Relaxed crystal structures

LiSm2IrO6 (P21/c), relaxed in r2SCAN:
{"group": "P2_1/c", "cell": {"a": 5.336, "b": 5.72, "c": 9.215, "beta": 123.4}, "sites": [["Li", "2a", 0, 0, 0], ["Sm", "4e", 0.2269, 0.0755, 0.7453], ["Ir", "2d", 0.5, 0, 0.5], ["O", "4e", 0.1437, 0.1869, 0.4481], ["O", "4e", 0.2755, 0.7132, 0.4477], ["O", "4e", 0.3517, 0.032, 0.2503]]}
